Relaxed structures: Fm-3m NaF(100) on R-3c GaF3(01-12)

5 cells of NaF(100) on 2 of GaF3(01-12), with [031] along [20-2-1]; the film is strained by +2.4% and −5.0% in the plane and +0.7% along its normal. The learned potential PET-MAD placed the film on the substrate, for up to three pairs of terminations. DFT then relaxed up to 6 Å on each side of the interface, with the rest of the substrate held and the rest of the film rigid, and the same atoms of each slab alone.

The strained slab of Fm-3m NaF(100) alone (40 F and 40 Na atoms), relaxed in r2SCAN+rVV10:
80
Lattice="4.8291 5.2051 0 -4.8291 5.2051 0 0 0 30.24" pbc="T T F"
F 1.107 1.635 7.075
F -1.791 2.676 7.073
Na 0.141 3.716 7.091
Na -2.757 4.758 7.089
F 2.072 4.758 7.075
F -0.825 5.799 7.076
Na 4.004 5.799 7.092
Na 1.106 6.84 7.092
Na -1.791 7.881 7.092
F 0.141 8.922 7.075
Na 1.107 1.636 9.38
Na -1.792 2.679 9.381
F 0.14 3.718 9.385
F -2.757 4.758 9.385
Na 2.071 4.76 9.382
Na -0.826 5.8 9.382
F 4.003 5.801 9.385
F 1.106 6.842 9.386
F -1.792 7.882 9.386
Na 0.139 8.924 9.383
F 1.107 1.636 11.684
F -1.791 2.678 11.686
Na 0.142 3.718 11.685
Na -2.757 4.76 11.685
F 2.073 4.76 11.685
F -0.824 5.8 11.685
Na 4.004 5.802 11.685
Na 1.106 6.843 11.686
Na -1.79 7.883 11.685
F 0.141 8.924 11.685
Na 1.109 1.636 13.985
Na -1.788 2.677 13.985
F 0.143 3.718 13.985
F -2.754 4.759 13.985
Na 2.075 4.759 13.985
Na -0.822 5.8 13.985
F 4.007 5.8 13.985
F 1.109 6.841 13.985
F -1.788 7.882 13.985
Na 0.144 8.923 13.985
F 1.109 1.636 16.273
F -1.788 2.677 16.273
Na 0.143 3.718 16.273
Na -2.754 4.759 16.273
F 2.075 4.759 16.273
F -0.822 5.8 16.273
Na 4.007 5.8 16.273
Na 1.109 6.841 16.273
Na -1.788 7.882 16.273
F 0.144 8.923 16.273
Na 1.109 1.636 18.561
Na -1.788 2.677 18.561
F 0.143 3.718 18.561
F -2.754 4.759 18.561
Na 2.075 4.759 18.561
Na -0.822 5.8 18.561
F 4.007 5.8 18.561
F 1.109 6.841 18.561
F -1.788 7.882 18.561
Na 0.144 8.923 18.561
F 1.116 1.639 20.857
F -1.782 2.68 20.857
Na 0.148 3.721 20.865
Na -2.749 4.762 20.865
F 2.082 4.762 20.857
F -0.816 5.803 20.857
Na 4.012 5.803 20.865
Na 1.114 6.844 20.865
Na -1.783 7.885 20.865
F 0.15 8.926 20.857
Na 1.109 1.634 23.147
Na -1.789 2.675 23.147
Na 2.074 4.757 23.147
Na -0.823 5.798 23.147
Na 0.143 8.921 23.147
F 0.144 3.717 23.184
F -2.754 4.758 23.184
F 4.007 5.799 23.184
F 1.109 6.84 23.184
F -1.788 7.881 23.184
